Relaxed structures: In0.125Al0.75Ga0.125As/In0.25Al0.75As0.75P0.25 on GaAs(001)

Each layer is strained to the substrate's lattice, and an alloy is one quasirandom cell.

A superlattice of the two layers (Al37As41Ga3In8P7), relaxed in r2SCAN:
96
Lattice="7.9917 0 0 0 7.9917 0 0 0 34.6659" pbc="T T T"
In 0.021 0.004 0.632
Al 0.03 3.983 0.612
Al 3.969 0.01 0.712
Al 3.961 3.983 0.7
As 6.014 3.902 2.031
As 5.917 0.087 2.141
As 1.97 4 2.147
As 2.071 7.985 2.238
Al 1.999 2.014 3.612
Ga 5.994 2.019 3.605
Al 1.998 5.975 3.626
In 5.992 5.962 3.612
As 3.995 2.013 5.049
As 0.001 2.005 5.053
As 0.091 5.986 5.141
As 3.901 5.985 5.14
Ga 0.011 0.016 6.522
Al 3.987 0.02 6.504
Al 0.011 3.979 6.528
Al 3.986 3.981 6.508
As 5.986 0.001 7.944
As 2.014 3.983 7.942
As 5.979 3.995 7.924
As 2.008 0.011 7.963
Al 2.014 2.01 9.369
Al 5.977 2.011 9.366
Al 2.017 5.979 9.371
Al 5.979 5.981 9.369
As 0.008 2.094 10.735
As 3.985 1.998 10.818
As 0.002 5.898 10.758
As 3.999 5.996 10.842
In 0.026 0.013 12.278
Al 3.979 0.017 12.266
Al 0.016 3.98 12.271
Al 3.986 3.981 12.269
As 5.894 0.094 13.744
As 5.996 3.904 13.667
As 2.004 3.997 13.733
As 2.11 0 13.833
Al 2.022 2.022 15.209
Ga 5.974 2.011 15.228
Al 2.025 5.972 15.21
In 5.972 5.98 15.23
As 0.014 1.992 16.63
As 3.985 2.023 16.691
As 0.109 6.008 16.707
As 3.89 5.976 16.773
Al 0.061 0.016 18.111
Al 3.939 0.017 18.128
Al 0.018 3.988 18.063
Al 3.985 3.985 18.167
P 1.997 0.012 19.52
As 1.956 3.989 19.545
As 6.042 4.009 19.523
As 5.999 7.985 19.481
Al 1.951 1.952 20.9
Al 6.051 1.982 20.91
Al 1.953 6.046 20.911
Al 6.05 6.018 20.952
As 3.996 2.079 22.241
P 0.011 1.885 22.26
As 3.988 5.92 22.303
P 0.019 6.114 22.314
In 0.005 3.974 23.713
Al 0.044 0.035 23.751
In 3.964 0.035 23.833
Al 3.992 3.966 23.775
P 1.876 0.102 25.26
As 6.121 0.098 25.266
As 2.081 3.898 25.271
As 5.909 3.898 25.274
Al 1.98 1.948 26.74
In 1.981 6.04 26.741
Al 6.001 1.983 26.792
In 5.999 6.005 26.793
As 3.975 1.948 28.207
As 0.012 1.993 28.227
As 0.013 5.997 28.413
As 3.973 6.029 28.395
Al 0.036 0.038 29.747
Al 0.007 3.953 29.709
Al 3.984 3.951 29.66
Al 3.951 0.036 29.778
P 1.979 0.014 31.144
As 2.013 3.975 31.104
As 5.975 3.97 31.099
As 6.004 0.021 31.155
Al 1.968 1.971 32.505
Al 1.971 6.014 32.495
Al 6.017 5.971 32.534
Al 6.015 2.016 32.572
P 0.024 2.09 33.848
P 0.011 5.896 33.848
As 3.961 1.99 33.942
As 3.983 5.999 33.948
